Relaxed point defects in Li2GeSe3 (Cmc21)

Each is one defect in a periodic cell, named by the atoms that it adds and removes. Nearby atoms may have rearranged, and its site needn't be the most stable one. Unless it was free, the lattice is the bulk crystal's, which may come from another functional.

One Se vacancy (Ge12Li24Se35, charge +2), loosely relaxed in r2SCAN:
71
Lattice="12.4548 0 0 0 0 -12.9742 6.2274 10.7661 -6.4871" pbc="T T T"
Se 14.444 9.408 -17.238
Se 10.522 9.294 -17.137
Se 6.705 9.868 -16.601
Li 16.604 8.208 -16.492
Ge 12.534 8.332 -16.525
Li 8.734 7.838 -16.1
Li 2.027 2.526 -14.161
Se 6.153 4.706 -14.055
Se 12.549 8.32 -14.065
Ge 6.232 9.688 -14.113
Se 10.462 5.098 -13.915
Se 16.67 8.629 -13.944
Se 4.197 1.338 -13.762
Se 14.44 4.973 -13.755
Se 8.166 8.517 -13.687
Se 12.338 1.143 -13.521
Ge 6.165 2.438 -13.252
Ge 12.458 6.044 -13.254
Li 10.429 9.702 -13.257
Li 4.188 6.183 -13.193
Li 8.191 6.046 -13.099
Li 14.533 9.757 -13.137
Li 10.013 2.805 -12.97
Ge 11.905 0.787 -11.251
Se 6.24 2.515 -10.801
Se 12.482 6.075 -10.794
Se 4.387 5.947 -10.67
Se 10.508 9.377 -10.72
Se 8.243 5.779 -10.604
Se 14.438 9.378 -10.63
Se 10.479 2.265 -10.396
Se 6.229 9.591 -10.221
Ge 6.256 4.793 -9.969
Ge 12.457 8.369 -10.023
Li 4.468 0.919 -9.918
Li 8.182 1.02 -9.912
Li 14.662 5.067 -9.914
Li 10.444 4.88 -9.82
Li 8.508 8.179 -9.737
Li 16.433 8.235 -9.614
Ge 6.249 9.536 -7.781
Se 12.45 8.262 -7.575
Se 4.186 1.397 -7.476
Se 6.187 4.711 -7.529
Se 8.133 1.394 -7.42
Se 14.414 4.889 -7.434
Se 10.497 4.927 -7.335
Se 8.216 8.527 -7.198
Se 16.743 8.572 -7.076
Se 12.483 1.194 -6.874
Ge 6.158 2.404 -6.786
Ge 12.475 5.97 -6.772
Li 14.446 9.747 -6.803
Li 4.138 6.035 -6.692
Li 8.26 6.024 -6.677
Li 10.448 9.657 -6.679
Li 10.145 2.574 -6.377
Li 2.276 2.599 -6.343
Ge 12.421 1.13 -4.423
Se 6.125 2.408 -4.327
Se 12.529 6.036 -4.313
Se 8.217 5.632 -4.177
Se 4.278 5.777 -4.179
Se 10.464 2.191 -3.869
Se 1.935 2.211 -3.801
Li 8.198 1.053 -3.483
Ge 6.213 4.7 -3.534
Li 10.486 4.666 -3.427
Li 14.564 4.794 -3.351
Li 4.166 0.967 -3.341
Se 8.124 1.427 -0.954

One Se vacancy (Ge12Li24Se35, charge -2), relaxed in r2SCAN:
71
Lattice="12.4548 0 0 0 0 -12.9742 6.2274 10.7661 -6.4871" pbc="T T T"
Se 10.483 9.346 -17.159
Se 14.416 9.355 -17.173
Se 6.236 9.493 -16.966
Ge 12.455 8.349 -16.499
Li 8.363 8.302 -16.108
Li 16.546 8.31 -16.134
Ge 6.228 10.185 -14.262
Se 6.226 4.7 -13.999
Se 12.464 8.301 -14.04
Se 10.477 4.982 -13.833
Se 14.438 4.977 -13.83
Se 8.113 8.707 -13.657
Se 16.794 8.702 -13.68
Se 12.456 1.11 -13.538
Ge 6.233 2.394 -13.263
Ge 12.458 6.001 -13.242
Li 4.186 6.258 -13.18
Li 8.265 6.258 -13.181
Li 14.576 9.647 -13.2
Li 10.344 9.651 -13.221
Li 2.193 2.527 -13.029
Li 10.27 2.537 -13.025
Ge 12.458 0.971 -11.094
Se 6.233 2.43 -10.796
Se 12.459 6.076 -10.776
Se 10.495 9.387 -10.672
Se 14.416 9.389 -10.653
Se 4.251 5.736 -10.644
Se 8.209 5.735 -10.647
Se 1.934 2.155 -10.498
Se 10.525 2.157 -10.5
Se 6.212 9.549 -10.173
Li 4.137 1.027 -9.973
Li 8.327 1.028 -9.965
Ge 6.231 4.74 -10.014
Ge 12.452 8.381 -10.006
Li 10.438 4.621 -9.932
Li 14.479 4.621 -9.93
Li 8.37 8.194 -9.831
Li 16.524 8.183 -9.797
Ge 6.23 9.573 -7.802
Se 6.233 4.688 -7.536
Se 12.456 8.3 -7.533
Se 4.269 1.371 -7.432
Se 8.191 1.361 -7.425
Se 10.485 4.99 -7.401
Se 14.416 4.972 -7.398
Se 8.224 8.491 -7.265
Se 16.7 8.485 -7.234
Ge 6.232 2.39 -6.773
Ge 12.455 6.003 -6.732
Li 10.371 9.7 -6.716
Li 14.546 9.705 -6.734
Li 4.181 6.072 -6.6
Li 8.269 6.09 -6.591
Li 2.411 2.708 -6.332
Li 10.048 2.719 -6.345
Ge 12.456 0.979 -4.959
Se 6.231 2.481 -4.313
Se 12.457 6.038 -4.278
Se 4.252 5.826 -4.071
Se 8.191 5.834 -4.065
Se 1.911 2.177 -3.985
Se 10.549 2.187 -3.998
Li 4.104 1.102 -3.531
Li 8.358 1.109 -3.536
Ge 6.222 4.78 -3.486
Li 10.388 4.595 -3.391
Li 14.518 4.587 -3.387
Se 4.278 1.374 -0.967
Se 8.191 1.385 -0.973

One Li vacancy (Ge12Li23Se36, charge -1), relaxed in r2SCAN:
71
Lattice="12.4548 0 0 0 0 -12.9742 6.2274 10.7661 -6.4871" pbc="T T T"
Se 10.559 9.574 -17.156
Se 14.472 9.315 -17.131
Se 6.284 9.626 -16.651
Ge 12.442 8.412 -16.488
Li 8.537 8.258 -16.311
Li 16.493 8.145 -16.114
Ge 6.333 9.632 -14.172
Se 14.493 5.125 -14.062
Se 6.261 4.694 -14.018
Se 12.401 8.35 -14.029
Se 8.23 1.399 -13.758
Se 10.593 4.9 -13.766
Se 8.276 8.442 -13.762
Li 2.028 2.522 -13.568
Se 16.811 8.563 -13.599
Se 12.19 1.062 -13.409
Ge 6.187 2.393 -13.26
Ge 12.551 6.04 -13.256
Li 8.329 5.998 -13.195
Li 14.535 9.731 -13.216
Li 10.354 9.783 -13.195
Li 4.213 6.052 -13.071
Li 10.146 2.625 -12.693
Ge 12.483 1.126 -10.977
Se 2.018 2.276 -10.824
Se 6.128 2.436 -10.783
Se 12.606 6.099 -10.786
Se 8.122 5.791 -10.67
Se 10.459 9.328 -10.672
Se 14.376 9.502 -10.669
Se 4.162 5.703 -10.553
Se 10.588 2.237 -10.194
Se 6.117 9.624 -10.21
Li 8.262 1.051 -10.112
Ge 6.187 4.731 -9.991
Li 10.445 4.822 -9.999
Ge 12.459 8.394 -10.014
Li 16.381 8.167 -9.852
Li 8.365 8.193 -9.759
Li 4.032 1.165 -9.666
Li 14.498 4.51 -9.609
Ge 6.115 9.57 -7.755
Se 8.144 1.344 -7.564
Se 12.475 8.336 -7.558
Se 6.251 4.698 -7.541
Se 10.383 5.102 -7.471
Se 16.644 8.382 -7.293
Se 8.123 8.561 -7.207
Se 4.141 1.544 -7.129
Se 14.24 4.732 -7.083
Se 12.84 1.117 -6.958
Li 10.459 2.515 -7.013
Ge 6.249 2.39 -6.773
Ge 12.375 6.028 -6.763
Li 10.356 9.78 -6.754
Li 4.086 5.883 -6.707
Li 14.543 9.667 -6.686
Li 8.225 6.102 -6.575
Ge 12.494 1.159 -4.522
Se 10.47 2.269 -4.36
Se 6.419 2.482 -4.305
Se 12.297 6.137 -4.297
Se 4.363 5.819 -4.161
Se 8.291 5.806 -4.066
Li 4.174 1.155 -3.906
Li 14.49 4.66 -3.842
Se 1.844 2.128 -3.47
Ge 6.303 4.764 -3.512
Li 8.45 1.124 -3.32
Li 10.421 4.572 -3.312
Se 4.326 1.384 -1.162

One Ge vacancy (Ge11Li24Se36, charge -4), relaxed in r2SCAN:
71
Lattice="12.4548 0 0 0 0 -12.9742 6.2274 10.7661 -6.4871" pbc="T T T"
Se 14.474 9.393 -17.132
Se 10.497 9.314 -17.041
Se 6.202 9.399 -16.693
Ge 12.527 8.352 -16.474
Li 16.577 8.066 -16.259
Li 8.303 8.13 -16.156
Ge 6.183 9.385 -14.403
Se 12.491 8.276 -14.014
Se 6.226 4.737 -13.936
Se 14.347 4.764 -13.691
Se 10.511 4.87 -13.733
Se 16.692 8.275 -13.68
Li 10.174 10.066 -13.718
Se 4.298 1.425 -13.614
Se 8.206 8.508 -13.572
Ge 6.358 2.457 -13.164
Ge 12.445 5.99 -13.165
Li 8.312 6.051 -13.126
Li 14.636 9.62 -13.149
Li 4.107 5.895 -13.002
Li 10.531 2.391 -12.592
Li 1.957 2.303 -12.466
Se 10.599 9.59 -10.804
Se 6.438 2.523 -10.748
Se 12.461 6.157 -10.71
Li 4.25 1.151 -10.607
Se 8.105 5.987 -10.608
Se 14.503 9.467 -10.584
Se 4.219 5.72 -10.483
Se 6.125 9.617 -10.273
Se 10.645 2.444 -10.179
Li 10.261 4.794 -9.951
Ge 12.483 8.498 -10.027
Li 8.585 1.204 -9.914
Se 2.005 1.968 -9.916
Ge 6.26 4.807 -9.876
Li 8.438 8.435 -9.939
Li 14.503 4.446 -9.816
Li 16.473 8.145 -9.668
Se 3.948 1.771 -8.115
Ge 6.263 9.845 -7.799
Li 10.295 2.549 -7.684
Se 6.387 4.65 -7.477
Se 12.483 8.463 -7.535
Se 8.078 1.204 -7.42
Se 14.384 5.103 -7.354
Se 10.426 5.225 -7.376
Se 8.242 8.645 -7.389
Se 16.842 8.561 -7.176
Se 12.207 0.896 -7.053
Li 1.802 2.49 -7.082
Ge 6.033 2.186 -6.819
Ge 12.426 6.136 -6.74
Li 14.65 9.745 -6.699
Li 4.314 6.036 -6.64
Li 10.384 9.69 -6.594
Li 8.223 6.254 -6.547
Ge 12.369 1.108 -4.645
Se 1.991 2.161 -4.41
Se 10.479 2.395 -4.323
Se 12.502 6.061 -4.248
Se 6.203 2.389 -4.112
Se 4.215 5.631 -4.104
Se 8.189 5.71 -4.054
Li 8.405 1.218 -3.451
Ge 6.212 4.646 -3.44
Li 14.49 4.459 -3.309
Li 10.438 4.658 -3.284
Li 4.064 1.157 -3.224
Se 12.52 1.324 -0.894
Se 8.327 1.451 -0.878

One Ge vacancy (Ge11Li24Se36, charge -3, atomic moments summing to 0.6 μB), loosely relaxed in r2SCAN:
71
Lattice="12.4548 0 0 0 0 -12.9742 6.2274 10.7661 -6.4871" pbc="T T T"
Se 14.449 9.435 -17.133
Se 10.455 9.42 -16.998
Se 6.277 9.492 -16.689
Ge 12.479 8.427 -16.471
Li 16.613 8.156 -16.289
Li 8.326 8.148 -16.125
Ge 6.218 9.42 -14.392
Se 6.235 4.668 -14.001
Se 12.519 8.254 -14.009
Se 4.184 1.434 -13.801
Se 8.254 1.44 -13.778
Se 10.539 4.82 -13.744
Se 14.387 4.789 -13.729
Se 16.687 8.364 -13.714
Se 8.175 8.425 -13.54
Li 10.418 9.635 -13.317
Ge 6.217 2.383 -13.187
Ge 12.469 5.951 -13.183
Li 4.142 5.95 -13.113
Li 8.324 5.971 -13.136
Li 14.604 9.648 -13.125
Li 1.892 2.34 -12.599
Li 10.525 2.341 -12.597
Se 10.532 9.466 -10.764
Se 6.194 2.417 -10.724
Se 12.467 6.135 -10.719
Se 4.283 5.805 -10.562
Se 8.173 5.772 -10.592
Se 14.449 9.462 -10.569
Se 6.164 9.657 -10.291
Se 1.644 2.34 -10.127
Se 10.771 2.326 -10.142
Li 3.876 1.229 -9.961
Li 8.498 1.177 -9.997
Ge 6.226 4.721 -9.958
Li 8.377 8.302 -9.957
Ge 12.454 8.45 -9.981
Li 10.408 4.711 -9.895
Li 14.496 4.718 -9.905
Li 16.507 8.219 -9.689
Ge 6.244 9.844 -7.811
Li 10.445 2.524 -7.59
Se 4.289 1.322 -7.455
Se 6.259 4.652 -7.493
Se 12.424 8.448 -7.507
Se 8.167 1.279 -7.446
Li 1.948 2.534 -7.437
Se 10.479 5.164 -7.371
Se 14.449 5.186 -7.388
Se 8.208 8.601 -7.414
Se 16.808 8.582 -7.19
Se 12.407 0.924 -7.046
Ge 6.243 2.332 -6.756
Ge 12.461 6.133 -6.738
Li 14.604 9.719 -6.708
Li 4.262 6.137 -6.602
Li 8.246 6.22 -6.597
Li 10.291 9.754 -6.582
Ge 12.417 1.169 -4.624
Se 1.974 2.328 -4.435
Se 10.444 2.368 -4.4
Se 6.239 2.386 -4.274
Se 12.478 6.13 -4.262
Se 4.232 5.669 -4.109
Se 8.22 5.722 -4.086
Ge 6.235 4.699 -3.5
Li 3.991 1.128 -3.416
Li 8.454 1.167 -3.387
Li 14.457 4.547 -3.304
Li 10.477 4.609 -3.331
Se 12.444 1.337 -0.971

One interstitial Se atom (Ge12Li24Se37, charge -2), loosely relaxed in r2SCAN:
73
Lattice="12.4548 0 0 0 0 -12.9742 6.2274 10.7661 -6.4871" pbc="T T T"
Se 10.457 9.337 -17.158
Se 14.461 9.358 -17.184
Se 6.28 9.316 -16.509
Ge 12.469 8.45 -16.422
Li 16.331 8.099 -15.974
Li 8.677 8.02 -15.89
Se 10.361 5.607 -14.365
Se 14.537 5.538 -14.284
Se 12.477 8.474 -14.051
Ge 6.25 9.579 -14.089
Se 6.214 4.705 -14.031
Li 10.5 2.998 -13.918
Se 4.195 1.442 -13.759
Se 8.249 1.452 -13.781
Li 1.888 2.955 -13.835
Se 16.735 8.548 -13.47
Se 8.196 8.535 -13.419
Se 12.444 0.839 -13.266
Ge 6.222 2.415 -13.218
Ge 12.436 5.829 -13.245
Li 10.441 9.787 -13.245
Li 14.497 9.779 -13.208
Li 4.214 6.041 -13.068
Li 8.245 6.007 -13.083
Se 12.363 3.672 -12.182
Ge 12.467 0.866 -10.751
Se 6.239 2.409 -10.77
Se 12.433 6.387 -10.811
Se 10.495 9.661 -10.667
Se 4.205 5.64 -10.604
Se 8.254 5.647 -10.611
Se 14.448 9.639 -10.639
Li 10.65 4.295 -10.161
Li 14.205 4.318 -10.176
Se 6.214 9.617 -10.112
Li 4.223 0.978 -10.024
Li 8.248 0.978 -10.014
Ge 6.233 4.707 -10.003
Li 8.495 8.192 -9.995
Ge 12.461 8.613 -10.029
Li 16.412 8.159 -9.932
Se 10.555 1.748 -9.793
Se 1.923 1.785 -9.839
Se 12.455 8.442 -7.556
Ge 6.231 9.396 -7.639
Se 4.242 1.478 -7.451
Se 6.244 4.711 -7.529
Se 10.538 5.009 -7.5
Se 14.368 4.978 -7.513
Se 8.202 1.45 -7.443
Se 8.256 8.31 -7.395
Se 16.67 8.302 -7.351
Se 12.492 1.129 -6.776
Ge 6.228 2.415 -6.753
Ge 12.465 6.111 -6.841
Li 4.13 5.918 -6.706
Li 8.33 5.949 -6.68
Li 10.3 9.677 -6.693
Li 14.609 9.685 -6.725
Li 10.33 2.59 -6.616
Li 2.179 2.615 -6.478
Ge 12.448 1.11 -4.358
Se 12.48 6.161 -4.409
Se 6.219 2.446 -4.265
Se 4.299 5.814 -4.182
Se 8.146 5.807 -4.17
Se 1.91 2.297 -3.755
Se 10.522 2.313 -3.828
Li 10.456 4.824 -3.745
Li 14.476 4.82 -3.676
Ge 6.218 4.734 -3.524
Li 4.144 1.185 -3.296
Li 8.303 1.19 -3.322

One interstitial Se atom (Ge12Li24Se37, charge -1, atomic moments summing to 0.7 μB), loosely relaxed in r2SCAN:
73
Lattice="12.4548 0 0 0 0 -12.9742 6.2274 10.7661 -6.4871" pbc="T T T"
Se 14.439 9.33 -17.157
Se 10.46 9.408 -17.123
Se 6.373 9.426 -16.571
Ge 12.442 8.419 -16.442
Li 16.457 8.178 -16.09
Li 8.621 8.103 -15.987
Se 10.474 5.3 -14.167
Se 14.596 5.484 -14.216
Li 10.52 2.648 -14.064
Ge 6.279 9.587 -14.134
Se 6.259 4.683 -14.023
Se 12.418 8.422 -14.034
Se 4.184 1.435 -13.77
Se 8.201 1.379 -13.792
Li 1.917 2.91 -13.809
Se 16.749 8.565 -13.572
Se 8.218 8.506 -13.481
Se 12.44 0.846 -13.338
Ge 6.207 2.404 -13.219
Ge 12.541 5.976 -13.22
Li 14.492 9.747 -13.22
Li 10.399 9.815 -13.236
Li 8.283 5.999 -13.07
Li 4.305 6.094 -13.06
Se 12.309 3.657 -12.152
Ge 12.37 0.949 -10.839
Se 6.187 2.46 -10.772
Se 12.426 6.354 -10.778
Se 10.509 9.647 -10.669
Se 14.461 9.585 -10.654
Se 8.285 5.647 -10.593
Se 4.25 5.736 -10.593
Se 6.24 9.583 -10.173
Li 4.123 1.091 -10.057
Se 1.822 2.08 -10.135
Li 10.584 4.234 -10.125
Li 8.147 0.969 -10.045
Ge 6.251 4.747 -9.98
Li 14.328 4.651 -9.961
Li 8.531 8.175 -9.953
Ge 12.467 8.605 -10.017
Se 10.462 1.699 -9.783
Li 16.424 8.195 -9.844
Ge 6.24 9.39 -7.69
Se 8.141 1.41 -7.482
Se 4.189 1.496 -7.475
Se 6.253 4.703 -7.511
Se 10.54 4.961 -7.505
Se 12.433 8.413 -7.545
Se 14.387 4.982 -7.383
Se 8.257 8.311 -7.38
Se 16.675 8.342 -7.299
Se 12.538 1.121 -6.811
Ge 6.19 2.408 -6.774
Ge 12.433 6.091 -6.818
Li 4.17 5.953 -6.684
Li 10.296 9.691 -6.677
Li 14.561 9.657 -6.697
Li 10.298 2.528 -6.623
Li 8.354 5.938 -6.649
Li 2.212 2.626 -6.373
Ge 12.465 1.091 -4.388
Se 12.403 6.142 -4.375
Se 6.215 2.472 -4.289
Se 4.326 5.834 -4.158
Se 8.208 5.806 -4.119
Se 10.487 2.232 -3.902
Se 1.897 2.298 -3.735
Li 10.448 4.727 -3.659
Li 14.473 4.843 -3.668
Ge 6.249 4.752 -3.516
Li 8.255 1.145 -3.345
Li 4.149 1.19 -3.307

One interstitial Ge atom (Ge13Li24Se36, charge +2), loosely relaxed in r2SCAN:
73
Lattice="12.4548 0 0 0 0 -12.9742 6.2274 10.7661 -6.4871" pbc="T T T"
Se 14.468 9.247 -17.218
Se 10.55 9.478 -17.104
Se 6.339 9.558 -16.708
Ge 12.475 8.348 -16.512
Li 8.553 8.197 -16.282
Li 16.504 8.127 -16.187
Ge 6.298 9.627 -14.265
Se 12.464 8.286 -14.06
Se 6.226 4.712 -13.985
Se 14.523 5.037 -13.883
Se 10.623 4.813 -13.736
Se 8.271 8.492 -13.717
Se 16.804 8.565 -13.67
Se 12.547 1.072 -13.446
Li 8.398 5.957 -13.402
Li 10.461 9.763 -13.333
Ge 6.238 2.422 -13.25
Ge 12.543 6.007 -13.248
Li 14.552 9.691 -13.207
Li 4.23 6.107 -13.081
Li 2.279 2.633 -13.039
Li 10.3 2.426 -12.86
Li 8.086 8.409 -11.248
Ge 12.544 1.077 -10.97
Se 6.262 2.488 -10.783
Se 12.532 6.141 -10.793
Se 10.495 9.471 -10.719
Se 14.447 9.495 -10.666
Se 4.232 5.794 -10.564
Se 8.177 5.883 -10.587
Se 2.014 2.247 -10.512
Se 10.561 2.078 -10.305
Li 10.51 4.583 -10.193
Se 6.122 9.646 -10.236
Li 8.264 0.925 -10.092
Ge 12.501 8.45 -10.078
Li 4.199 1.124 -9.856
Ge 6.169 4.744 -9.929
Li 14.481 4.671 -9.822
Li 16.38 8.169 -9.679
Ge 9.653 7.254 -8.877
Ge 6.221 9.6 -7.812
Se 12.362 8.344 -7.6
Se 8.097 1.284 -7.549
Se 6.251 4.693 -7.504
Se 10.379 5.045 -7.455
Se 4.201 1.477 -7.348
Se 14.324 4.98 -7.323
Se 16.763 8.511 -7.172
Se 8.209 8.441 -7.127
Se 12.669 1.126 -7.014
Li 10.329 2.37 -7.039
Ge 6.237 2.372 -6.756
Li 14.492 9.713 -6.763
Li 4.162 6.02 -6.651
Ge 12.393 6.061 -6.723
Li 10.402 9.834 -6.612
Li 8.175 5.937 -6.384
Li 2.305 2.695 -6.242
Ge 12.407 1.181 -4.562
Se 10.396 2.27 -4.359
Se 6.298 2.447 -4.296
Se 12.302 6.051 -4.291
Se 4.277 5.754 -4.139
Se 8.245 5.757 -3.943
Se 1.844 2.236 -3.781
Li 4.167 1.158 -3.528
Ge 6.225 4.732 -3.47
Li 8.35 1.146 -3.417
Li 14.444 4.766 -3.431
Li 10.399 4.52 -3.269
Se 4.297 1.411 -0.986
Se 8.221 1.412 -0.894

One interstitial Ge atom (Ge13Li24Se36, charge +3, atomic moments summing to 0.6 μB), loosely relaxed in r2SCAN:
73
Lattice="12.4548 0 0 0 0 -12.9742 6.2274 10.7661 -6.4871" pbc="T T T"
Se 14.507 9.23 -17.146
Se 10.571 9.524 -17.05
Se 6.315 9.579 -16.705
Ge 12.481 8.36 -16.487
Li 8.548 8.283 -16.224
Li 16.51 8.098 -16.07
Ge 6.378 9.661 -14.285
Li 8.489 5.993 -14.173
Se 12.481 8.273 -14.028
Se 6.248 4.711 -13.949
Se 14.512 4.98 -13.931
Se 10.643 4.807 -13.592
Se 8.233 8.448 -13.577
Se 16.917 8.571 -13.526
Se 12.611 1.126 -13.412
Li 10.423 9.647 -13.264
Ge 6.273 2.416 -13.232
Ge 12.606 6.016 -13.204
Li 14.58 9.679 -13.194
Li 4.159 6.01 -13.141
Li 2.357 2.61 -13.002
Li 10.356 2.342 -12.852
Li 6.4 7.664 -11.808
Ge 12.577 1.117 -10.93
Li 10.459 4.646 -10.869
Se 6.277 2.508 -10.752
Se 12.654 6.097 -10.746
Se 4.37 5.917 -10.559
Se 8.142 5.974 -10.631
Se 10.446 9.214 -10.599
Se 14.434 9.512 -10.647
Se 2.079 2.235 -10.478
Se 10.607 2.16 -10.259
Se 5.989 9.737 -10.2
Li 8.314 0.949 -10.115
Ge 12.568 8.385 -9.984
Ge 6.225 4.735 -9.844
Li 14.598 4.678 -9.799
Li 4.236 1.124 -9.697
Li 16.282 8.227 -9.487
Ge 9.451 7.329 -9.024
Ge 6.199 9.683 -7.818
Se 8.102 1.269 -7.569
Se 10.375 5.283 -7.613
Se 12.504 8.41 -7.525
Se 6.244 4.683 -7.438
Li 10.392 2.396 -7.307
Se 14.304 4.973 -7.284
Se 4.226 1.393 -7.168
Se 8.22 8.465 -7.205
Se 12.741 1.144 -7.044
Se 16.827 8.55 -7.018
Ge 6.274 2.341 -6.704
Ge 12.41 6.147 -6.711
Li 14.578 9.748 -6.669
Li 4.14 6.031 -6.625
Li 10.451 9.829 -6.573
Li 8.225 5.972 -6.308
Li 2.338 2.702 -6.174
Ge 12.389 1.247 -4.605
Se 10.409 2.413 -4.577
Se 12.274 6.075 -4.284
Se 6.349 2.437 -4.249
Se 4.327 5.767 -4.107
Se 8.293 5.77 -3.846
Se 1.827 2.211 -3.71
Li 4.15 1.094 -3.574
Li 14.444 4.766 -3.506
Li 8.472 1.205 -3.413
Ge 6.247 4.713 -3.426
Li 10.463 4.456 -3.169
Se 4.349 1.398 -0.992
Se 8.267 1.415 -0.864

One interstitial Ge atom (Ge13Li24Se36, charge +1, atomic moments summing to 0.7 μB), relaxed in r2SCAN:
73
Lattice="12.4548 0 0 0 0 -12.9742 6.2274 10.7661 -6.4871" pbc="T T T"
Se 14.464 9.221 -17.203
Se 10.529 9.443 -17.128
Se 6.304 9.558 -16.721
Ge 12.456 8.331 -16.511
Li 8.53 8.172 -16.295
Li 16.493 8.135 -16.133
Ge 6.307 9.621 -14.275
Se 12.459 8.271 -14.056
Se 6.266 4.633 -13.948
Se 14.507 5.013 -13.896
Se 10.603 4.81 -13.701
Se 8.284 8.487 -13.745
Se 16.822 8.574 -13.62
Se 12.53 1.096 -13.444
Ge 6.237 2.302 -13.25
Li 14.543 9.739 -13.254
Li 10.469 9.767 -13.32
Li 8.395 5.967 -13.222
Ge 12.543 5.99 -13.234
Li 4.241 6.065 -13.069
Li 2.297 2.602 -13.033
Li 10.257 2.398 -12.862
Li 8.085 8.483 -11.263
Ge 12.516 1.087 -10.974
Se 6.231 2.337 -10.869
Se 12.533 6.16 -10.783
Se 10.539 9.489 -10.724
Se 14.484 9.503 -10.709
Se 4.156 5.825 -10.569
Se 1.994 2.239 -10.501
Se 8.255 6.05 -10.538
Se 10.527 2.081 -10.299
Li 10.46 4.619 -10.254
Se 6.065 9.67 -10.256
Li 8.214 0.92 -10.109
Ge 12.549 8.473 -10.066
Li 4.199 1.095 -9.862
Ge 6.133 4.742 -9.911
Li 14.486 4.681 -9.801
Li 16.35 8.145 -9.656
Ge 9.721 7.305 -8.957
Ge 6.234 9.616 -7.822
Se 8.066 1.347 -7.57
Se 12.483 8.345 -7.592
Se 10.408 5.041 -7.497
Se 6.19 4.74 -7.362
Se 4.208 1.473 -7.332
Se 14.352 4.952 -7.287
Se 8.248 8.481 -7.211
Li 10.33 2.391 -7.1
Se 16.791 8.504 -7.146
Se 12.674 1.122 -7.03
Ge 6.221 2.444 -6.724
Ge 12.403 6.036 -6.741
Li 14.565 9.707 -6.735
Li 10.459 9.805 -6.653
Li 4.146 6.027 -6.548
Li 8.194 5.968 -6.419
Li 2.303 2.656 -6.244
Ge 12.375 1.199 -4.58
Se 10.385 2.33 -4.431
Se 6.287 2.443 -4.265
Se 12.296 6.042 -4.297
Se 8.253 5.748 -3.966
Se 4.286 5.765 -4.041
Se 1.821 2.223 -3.771
Li 4.155 1.172 -3.564
Li 8.369 1.153 -3.462
Li 14.436 4.756 -3.452
Ge 6.249 4.721 -3.421
Li 10.38 4.536 -3.235
Se 4.274 1.368 -1.061
Se 8.241 1.349 -0.965

Se in place of one Li atom (Ge12Li23Se37, charge +1), loosely relaxed in r2SCAN:
72
Lattice="12.4548 0 0 0 0 -12.9742 6.2274 10.7661 -6.4871" pbc="T T T"
Se 14.374 9.398 -17.184
Se 10.432 9.385 -17.131
Se 6.174 9.583 -16.721
Ge 12.415 8.397 -16.499
Li 8.4 8.162 -16.198
Li 16.38 8.186 -16.233
Ge 6.083 9.553 -14.257
Se 6.238 4.677 -14.025
Se 12.445 8.287 -14.046
Se 14.336 4.885 -13.91
Se 10.413 5.008 -13.838
Se 16.599 8.439 -13.7
Se 8.046 8.493 -13.668
Se 12.482 1.15 -13.434
Ge 6.221 2.38 -13.281
Ge 12.413 5.99 -13.255
Li 4.126 5.956 -13.211
Li 10.305 9.452 -13.15
Li 14.482 9.72 -13.223
Li 10.227 2.563 -13.025
Li 8.213 6.06 -13.049
Li 2.24 2.611 -12.837
Ge 12.446 1.115 -10.964
Se 6.257 2.415 -10.819
Se 12.442 6.102 -10.793
Se 4.246 5.711 -10.673
Se 14.382 9.422 -10.705
Se 8.191 5.754 -10.551
Se 10.447 9.397 -10.647
Se 10.484 2.225 -10.489
Se 1.926 2.239 -10.345
Se 6.446 9.66 -10.262
Li 4.135 1.072 -10.075
Ge 6.213 4.703 -10.021
Li 16.559 8.208 -10.034
Ge 12.435 8.401 -10.029
Li 8.322 1.038 -9.949
Li 10.441 4.67 -9.891
Li 14.454 4.733 -9.871
Li 8.536 8.115 -9.623
Ge 6.21 9.663 -7.783
Se 6.127 4.623 -7.553
Se 12.338 8.412 -7.566
Se 16.668 8.562 -7.475
Se 4.505 1.11 -7.429
Se 8.332 1.41 -7.41
Se 10.486 4.955 -7.367
Se 14.416 5.333 -7.37
Se 12.263 1.085 -7.105
Se 8.106 8.519 -7.129
Ge 6.376 2.384 -6.728
Li 8.204 6.008 -6.714
Ge 12.342 6.148 -6.729
Li 14.483 9.686 -6.746
Li 10.269 9.766 -6.692
Se 2.869 2.832 -6.578
Li 4.278 6.22 -6.571
Li 10.224 2.648 -6.301
Ge 12.489 1.071 -4.732
Se 2.151 2.301 -4.392
Se 6.301 2.454 -4.298
Se 12.402 6.105 -4.286
Se 8.208 5.783 -4.177
Se 4.293 5.806 -4.113
Se 10.723 2.226 -3.805
Li 8.414 1.075 -3.495
Ge 6.261 4.767 -3.504
Li 14.515 4.788 -3.451
Li 4.309 1.039 -3.425
Li 10.396 4.745 -3.373
Se 8.17 1.354 -0.977
Se 4.203 1.429 -0.937
